Relaxed structures from a DFT study of a Si dangling bond (backed by three Si) near the interface of HfO2/SiO2 on Si(001)

They can include metastable forms and reference structures, such as a clean host or a free molecule. Learned potentials proposed many of the starting structures, and made any amorphous part.

A periodic cell (H7Hf66O260Si244, net moment 1 μB), relaxed in HSE06:
577
Lattice="10.8885 10.8885 0 -10.8885 10.8885 0 1.0762 -0.3654 37.9438" pbc="T T T"
O -2.563 8.108 0.211
O -8.029 13.61 0.156
O 2.859 13.611 0.156
O -2.563 18.997 0.211
Si -1.42 9.261 0.264
Si -6.852 14.733 0.289
Si 4.036 14.734 0.289
Si -1.42 20.15 0.264
Si 1.6 1.724 0.421
Si 2.01 7.049 0.372
Si -6.779 9.386 0.428
Si 4.109 9.386 0.428
Si 1.6 12.613 0.421
Si 2.011 17.938 0.372
Si -3.681 6.97 0.497
Si -3.681 17.858 0.497
Si -1.707 3.569 0.62
Si -3.378 12.68 0.579
Si 7.51 12.68 0.579
Si -1.707 14.458 0.62
Si 0.248 8.144 1.545
Si 0.249 19.032 1.545
Si -8.056 10.939 1.622
Si 2.832 10.939 1.622
Si 3.03 5.457 1.715
Si -5.25 8.19 1.746
Si 5.639 8.19 1.746
Si -2.402 10.899 1.714
Si 8.487 10.899 1.714
Si -5.213 13.665 1.661
Si 5.676 13.665 1.661
Si 3.03 16.346 1.715
Si -2.575 5.382 1.801
Si -2.575 16.271 1.801
Si 0.106 2.758 1.855
Si 0.105 13.647 1.855
Si -1.098 6.791 2.993
Si -9.358 9.53 2.996
Si 1.53 9.53 2.996
Si -3.851 9.568 3.045
Si 7.037 9.568 3.044
Si -6.614 12.264 2.978
Si 4.274 12.264 2.977
Si -1.098 17.679 2.993
Si 1.563 4.155 3.065
Si -6.544 6.797 3.123
Si 4.344 6.797 3.123
Si 1.563 15.044 3.065
Si -1.102 1.288 3.189
Si -3.962 4.105 3.156
Si -1.102 12.177 3.189
Si -3.962 14.993 3.156
Si -2.537 2.705 4.43
Si 0.215 5.486 4.435
Si -7.974 8.188 4.38
Si -2.48 8.161 4.365
Si 2.913 8.187 4.38
Si -5.255 10.912 4.38
Si 5.632 10.912 4.378
Si -7.958 13.625 4.373
Si -2.537 13.593 4.431
Si 2.931 13.626 4.373
Si 0.216 16.374 4.436
Si -2.48 19.05 4.365
Si -5.244 5.465 4.532
Si -10.629 10.833 4.491
Si 0.259 10.833 4.491
Si -5.244 16.353 4.532
Si -1.154 4.089 5.765
Si 4.253 4.079 5.796
Si -3.829 6.833 5.797
Si 1.569 6.843 5.772
Si -6.601 9.541 5.754
Si -1.15 9.494 5.788
Si 4.287 9.54 5.752
Si -3.905 12.25 5.773
Si 6.983 12.25 5.771
Si -9.281 12.257 5.78
Si 1.608 12.258 5.779
Si -1.154 14.977 5.765
Si 4.253 14.968 5.797
Si -3.829 17.721 5.796
Si 1.57 17.732 5.773
Si -1.15 20.383 5.788
Si 0.214 2.726 7.122
Si 2.911 5.47 7.127
Si -5.225 8.189 7.129
Si 5.662 8.189 7.127
Si -2.524 10.883 7.105
Si 8.363 10.884 7.103
Si -5.25 13.615 7.131
Si 0.215 13.614 7.122
Si 5.639 13.616 7.13
Si 2.911 16.36 7.128
Si -2.495 5.446 7.155
Si 0.208 8.156 7.157
Si -7.935 10.904 7.152
Si 2.954 10.904 7.15
Si -2.494 16.335 7.154
Si 0.209 19.045 7.157
Si -1.173 1.36 8.462
Si -3.889 4.08 8.486
Si 1.561 4.113 8.479
Si -6.593 6.81 8.482
Si -1.144 6.805 8.527
Si 4.295 6.808 8.479
Si -9.316 9.528 8.489
Si -3.86 9.546 8.492
Si 1.573 9.527 8.486
Si 7.027 9.546 8.489
Si -1.171 12.248 8.463
Si -6.574 12.265 8.515
Si 4.315 12.265 8.512
Si -3.888 14.969 8.486
Si 1.561 15.002 8.479
Si -1.144 17.693 8.526
Si 2.952 2.782 9.826
Si -5.24 5.445 9.849
Si 5.648 5.445 9.848
Si 2.953 8.18 9.846
Si 0.171 10.867 9.815
Si 11.055 10.867 9.814
Si -2.538 13.595 9.842
Si 8.348 13.595 9.842
Si 2.954 13.671 9.824
Si 0.211 5.44 9.874
Si -7.933 8.183 9.85
Si -2.523 8.175 9.868
Si 8.365 8.176 9.864
Si -5.194 10.91 9.86
Si 5.695 10.911 9.858
Si 0.212 16.33 9.874
Si 1.557 1.378 11.057
Si 1.563 12.266 11.058
Si -1.204 4.085 11.182
Si -3.903 6.817 11.208
Si 1.586 6.82 11.204
Si 6.987 6.816 11.205
Si -6.532 9.536 11.193
Si -1.179 9.536 11.249
Si 4.357 9.533 11.185
Si 9.703 9.537 11.248
Si -1.202 14.972 11.182
Si 1.587 17.709 11.205
Si 4.315 4.106 11.257
Si -3.86 12.246 11.273
Si 7.027 12.246 11.274
Si 4.316 14.992 11.257
Si 0.172 2.654 12.416
Si -7.925 10.974 12.39
Si 2.969 10.973 12.387
Si 0.176 13.542 12.416
Si -2.551 5.464 12.557
Si 2.966 5.517 12.593
Si -5.209 8.186 12.63
Si 0.221 8.172 12.564
Si 5.682 8.18 12.62
Si -5.208 13.621 12.64
Si 5.677 13.619 12.644
Si -2.55 16.352 12.557
Si 2.966 16.403 12.592
Si 0.215 19.061 12.56
Si 8.331 10.849 12.683
Si -2.551 10.852 12.679
Si 1.53 4.042 13.688
Si -9.23 9.604 13.726
Si 1.669 9.604 13.728
Si 1.531 14.931 13.69
Si -1.157 6.815 13.913
Si -6.607 12.211 13.911
Si -1.099 12.211 13.91
Si 4.278 12.203 13.913
Si 9.786 12.212 13.909
Si -1.16 17.705 13.912
Si -6.636 6.918 14.037
Si 4.253 6.923 14.035
Si -3.876 15.013 14.007
Si 7.013 15.013 14.007
Si -3.864 9.48 14.137
Si 7.005 9.479 14.137
Si 0.045 5.178 15.048
Si 0.044 16.068 15.047
Si 0.56 0.187 15.146
Si 2.62 2.521 15.051
Si -5.81 10.371 15.136
Si 0.564 11.074 15.146
Si 2.621 13.409 15.051
Si -2.165 2.969 15.168
Si -7.623 8.767 15.194
Si 3.28 8.779 15.203
Si 5.099 10.404 15.214
Si -2.164 13.856 15.167
Si -5.031 5.768 15.301
Si 5.855 5.768 15.299
Si -2.641 7.843 15.454
Si 8.242 7.845 15.451
O 1.565 1.395 15.581
O -1.05 4.083 15.646
O 1.564 12.284 15.585
O -1.05 14.973 15.645
O -3.823 6.766 15.751
O 7.062 6.765 15.752
H 0.829 5.8 16.136
H 0.827 16.692 16.135
O 3.039 3.334 16.392
O 3.042 14.222 16.392
O 0.322 10.252 16.547
O -2.719 13.089 16.497
O 8.168 13.089 16.498
O 0.319 21.144 16.548
H 5.378 10.83 16.615
O 5.125 5.401 16.708
O 2.5 8.664 16.673
O 5.127 16.291 16.709
O 2.496 19.551 16.668
O -1.972 8.099 16.94
O -1.976 18.989 16.937
Si 1.295 9.372 17.52
Si 1.293 20.261 17.518
Si 2.58 3.393 17.941
Si 2.581 14.283 17.939
O -4.421 14.431 17.893
O 6.467 14.432 17.894
O -0.847 5.931 17.984
Si -3.029 13.613 17.994
Si 7.859 13.613 17.995
O -0.849 16.821 17.983
O 1.064 3.997 18.07
Si 5.311 4.647 18.113
O 1.064 14.888 18.068
Si 5.312 15.537 18.114
Si -1.092 7.519 18.184
O 0.345 8.259 18.206
Si -1.095 18.409 18.181
O 0.342 19.148 18.203
O -1.671 3.494 18.474
O -1.671 14.383 18.473
O 3.821 4.216 18.614
Si -0.392 4.509 18.635
O -8.23 12.801 18.555
O 2.659 12.803 18.555
O 3.821 15.106 18.613
Si -0.392 15.399 18.633
O -8.918 10.272 18.679
O 1.97 10.274 18.68
O -3.418 12.397 18.958
O 7.469 12.397 18.958
O -4.948 5.569 19.289
O 5.94 5.569 19.288
Si -8.828 11.66 19.51
Si 2.061 11.663 19.51
O -1.862 7.763 19.619
O -1.864 18.653 19.616
O 0.556 1.272 19.882
O 0.557 12.163 19.883
O -4.227 10.089 19.972
O 6.66 10.089 19.971
O -0.184 4.743 20.208
Si -3.359 11.447 20.248
Si 7.529 11.446 20.248
O -0.184 15.633 20.206
O -1.767 11.155 20.449
O 9.121 11.154 20.448
Si -4.515 5.197 20.806
Si -4.515 16.086 20.805
O -7.962 11.498 20.857
O 2.927 11.499 20.857
Si -0.502 1.041 21.052
O -3.075 4.545 21.092
Si -0.502 11.931 21.053
O -3.075 15.434 21.091
Si -1.693 7.999 21.217
Si -1.693 18.888 21.215
Hf -4.897 8.81 21.294
Hf 5.991 8.81 21.294
O -5.621 15.065 21.439
O 5.267 15.064 21.44
O -4.523 6.671 21.501
O 6.366 6.672 21.499
O -0.536 8.958 21.616
O -3.823 12.112 21.634
O 7.065 12.111 21.635
O -0.535 19.846 21.614
O 3.242 5.781 21.672
O 3.242 16.669 21.672
Hf -1.182 4.477 21.823
Hf -1.181 15.366 21.821
O -0.859 2.425 21.893
O -6.741 8.248 21.883
O 4.147 8.248 21.881
O -0.858 13.315 21.893
O -3.042 8.567 22.031
O 7.847 8.568 22.03
O -1.578 6.586 22.063
O -1.578 17.475 22.061
O 2.842 3.17 22.175
Si 3.878 4.391 22.198
O 1.553 7.725 22.153
O 2.842 14.059 22.175
Si 3.878 15.279 22.199
O 1.553 18.613 22.153
O 0.153 0.294 22.333
O 0.154 11.183 22.333
Si 3.013 7.21 22.374
Si 3.013 18.098 22.374
O -5.476 10.273 22.576
O 5.413 10.273 22.576
Hf -7.76 11.945 22.771
Hf 3.129 11.946 22.771
O 0.381 4.82 23.149
Hf 0.695 9.254 23.13
O 0.381 15.709 23.148
Hf 0.694 20.142 23.129
Hf -3.317 6.649 23.321
O -8.297 9.981 23.28
O 2.592 9.981 23.28
Hf -3.317 17.538 23.32
Hf -4.315 11.754 23.523
Hf 6.573 11.753 23.524
O -6.005 12.84 23.572
O 4.883 12.84 23.572
O 1.579 1.838 23.721
O 1.58 12.727 23.722
O -4.425 5.026 23.829
O -4.425 15.915 23.828
Hf -0.457 1.562 23.948
O 3.833 4.621 23.852
O -2.041 4.882 23.945
Hf -0.457 12.451 23.948
O 3.833 15.509 23.852
O -2.041 15.771 23.943
O 3.344 7.232 24.046
O -5.013 7.624 24.046
O 5.876 7.625 24.044
O -2.488 12.89 24.002
O 8.401 12.89 24.002
O 3.344 18.12 24.046
Hf -6.449 9.212 24.126
Hf 4.439 9.213 24.126
Hf 1.837 3.848 24.178
Hf 1.837 14.737 24.178
Hf -0.471 6.05 24.728
O 0.567 7.847 24.662
O -0.253 10.632 24.734
O 10.635 10.632 24.734
Hf -0.471 16.939 24.728
O 0.567 18.735 24.661
O -2.169 7.454 24.781
O -2.169 18.343 24.78
O -4.673 10.172 24.893
O 6.215 10.172 24.894
Hf 5.037 5.936 24.992
Hf -3.395 14.514 25.016
Hf 7.493 14.514 25.017
Hf 5.037 16.825 24.993
O -7.181 11.236 25.07
O 3.708 11.235 25.071
O 0.11 3.08 25.26
O 0.11 13.969 25.26
O 1.368 5.502 25.455
O -4.32 12.583 25.525
O 6.568 12.583 25.526
O 1.368 16.39 25.455
Hf -6.358 13.093 25.706
Hf 4.53 13.093 25.707
O 2.707 3.023 25.893
O 2.707 13.912 25.893
O -5.31 14.913 25.934
O 5.578 14.913 25.934
Hf 2.151 7.333 26.011
O -7.185 8.79 26.026
O 3.703 8.79 26.026
Hf 2.15 18.221 26.011
O -4.197 6.286 26.333
O 6.691 6.286 26.332
O 3.748 6.042 26.509
O -2.283 9.782 26.519
O 8.606 9.782 26.519
O 3.748 16.931 26.51
O -1.108 6.012 26.605
O -1.108 16.901 26.605
Hf -2.592 7.595 26.781
Hf 8.296 7.595 26.781
Hf -0.364 10.444 26.789
Hf 10.525 10.444 26.789
Hf -4.065 10.66 26.753
Hf 6.824 10.66 26.754
O 1.454 0.788 26.86
O -2.909 3.769 26.913
O 1.277 9.136 26.873
Hf -7.872 10.486 26.913
Hf 3.017 10.486 26.913
O 1.454 11.677 26.86
O -2.909 14.658 26.912
O 1.277 20.025 26.873
O -0.962 1.471 27.047
O -0.962 12.36 27.047
Hf 0.932 2.726 27.161
Hf 0.932 13.614 27.161
O -6.201 11.804 27.349
O 4.687 11.805 27.349
O -4.386 8.841 27.564
O 6.502 8.841 27.564
Hf -4.383 4.933 27.9
Hf -4.383 15.822 27.899
O -0.918 7.947 28.02
O -0.918 18.835 28.02
O 1.936 6.915 28.067
O 1.936 17.803 28.067
O -0.507 3.929 28.203
O -3.633 12.043 28.182
O 7.256 12.043 28.182
O -0.508 14.817 28.203
O 2.236 3.799 28.321
O 2.236 14.688 28.321
Hf -2.021 13.401 28.382
Hf 8.868 13.401 28.383
Hf 3.374 5.482 28.494
O -2.867 6.188 28.547
O -5.985 14.585 28.473
O 4.904 14.585 28.474
Hf 3.374 16.371 28.494
O -2.867 17.077 28.547
Hf -0.935 5.873 28.746
Hf -0.936 16.761 28.745
O -5.676 6.414 28.848
O 5.212 6.414 28.847
O -8.118 9.729 28.875
O 2.77 9.729 28.875
O -0.27 10.341 28.869
O 10.618 10.341 28.869
Hf 0.828 8.524 28.976
Hf 0.828 19.413 28.976
Hf -5.299 12.783 29.203
Hf 5.59 12.783 29.204
O 0.917 1.882 29.362
Hf -5.123 8.351 29.393
Hf 5.765 8.351 29.393
O 0.917 12.771 29.362
O -3.595 14.368 29.412
O 7.294 14.368 29.413
O -5.489 10.502 29.652
O 5.399 10.502 29.652
O -7.164 12.411 29.901
O 3.725 12.411 29.901
O 0.172 6.949 30.111
O 0.172 17.838 30.111
Hf 2.352 2.985 30.205
Hf 2.352 13.874 30.205
O -1.626 12.769 30.268
O 9.262 12.769 30.269
O 2.889 5.119 30.377
O -3.515 8.231 30.38
O 7.374 8.231 30.38
O 2.889 16.008 30.378
Hf -7.285 10.381 30.526
Hf 3.603 10.381 30.526
Hf 0 11.386 30.583
Hf 10.888 11.386 30.583
O -1.347 4.654 30.766
O -1.347 15.542 30.766
O -6.475 8.5 30.901
O 4.414 8.5 30.901
O 0.902 9.37 30.883
O 0.902 20.258 30.883
O -5.036 13.389 31.247
O 5.853 13.389 31.247
Hf -2.963 14.14 31.401
Hf 7.925 14.14 31.402
O 1.939 0.858 31.607
O 1.939 11.746 31.607
O 1.065 3.697 31.67
O 1.065 14.585 31.67
Si -3.174 8.42 31.945
Si 7.715 8.42 31.945
Si -0.304 4.504 31.978
Si -0.304 15.392 31.978
O 3.513 3.401 32.062
O -3.816 4.93 32.096
Hf 0.274 7.874 32.14
O 3.513 14.289 32.062
O -3.816 15.819 32.096
Hf 0.274 18.762 32.141
O -1.715 7.857 32.195
O -1.715 18.746 32.196
O 2.403 7.224 32.26
O -3.42 9.963 32.33
O 7.468 9.963 32.331
O -1.008 10.995 32.279
O 9.88 10.995 32.279
O 2.403 18.113 32.26
Hf 2.52 5.199 32.461
Si -6.061 13.493 32.515
Si 4.827 13.493 32.515
Hf 2.519 16.087 32.461
O 0.357 5.823 32.616
O -3.069 12.607 32.637
O 7.82 12.607 32.637
O 0.357 16.712 32.616
O -7.681 9.85 32.701
O 3.208 9.85 32.701
O -4.375 7.599 32.764
O 6.513 7.599 32.764
Si -2.474 11.148 32.932
Si 8.414 11.147 32.932
O -6.645 12.016 32.879
O 4.244 12.016 32.88
O 4.736 5.965 32.953
Hf -6.829 7.966 32.963
Hf 4.06 7.966 32.964
Si -8.152 11.371 32.996
Si 2.736 11.371 32.996
O 4.736 16.854 32.953
O -1.104 3.6 33.095
Si -4.505 5.951 33.104
Si 6.384 5.951 33.104
O -1.104 14.488 33.095
O 0.294 8.717 33.935
O -5.462 14.197 33.856
O 5.427 14.197 33.856
O 0.294 19.605 33.935
O 1.918 0.788 34.316
O 1.918 11.676 34.316
O 2.444 5.221 34.421
O 2.444 16.11 34.421
O -3.699 5.849 34.517
O -3.699 16.737 34.517
O -2.619 10.966 34.554
O 8.269 10.966 34.554
Si -0.897 3.441 34.753
O 3.421 7.635 34.82
Si -0.896 14.33 34.753
O 3.421 18.524 34.82
O 0.626 2.885 35.103
O 0.625 13.774 35.103
O 3.487 2.525 35.343
O -1.258 4.91 35.307
O -1.626 7.461 35.256
O -2.088 13.397 35.272
O 3.487 13.413 35.344
O 8.801 13.397 35.272
O -1.258 15.798 35.307
O -1.626 18.349 35.256
Si 2.45 6.471 35.441
Si -0.134 8.139 35.368
Si -5.777 13.676 35.383
Si 5.111 13.676 35.383
Si 2.45 17.36 35.441
Si -0.134 19.027 35.368
Si 1.957 1.948 35.457
Si -2.405 6.061 35.487
O -4.683 12.46 35.522
O 6.206 12.46 35.522
Si 1.957 12.837 35.457
Si -2.405 16.95 35.487
Si -3.071 12.136 35.569
Si 7.817 12.136 35.569
O 0.944 6.993 35.731
O 0.944 17.882 35.731
O -0.086 9.215 36.614
O -5.454 14.676 36.63
O 5.434 14.676 36.63
O -0.086 20.104 36.614
O 1.873 1.249 36.915
O 2.873 5.906 36.905
O 1.873 12.137 36.915
O 2.873 16.795 36.905
O -3.03 6.002 36.983
O -3.03 16.89 36.983
O -2.74 11.681 37.072
O 8.148 11.681 37.072
H -0.154 3.628 37.233
H -5.057 9.594 37.161
H 5.831 9.594 37.161
H -0.155 14.516 37.233
O -6.788 7.892 37.9
O 4.1 7.892 37.9
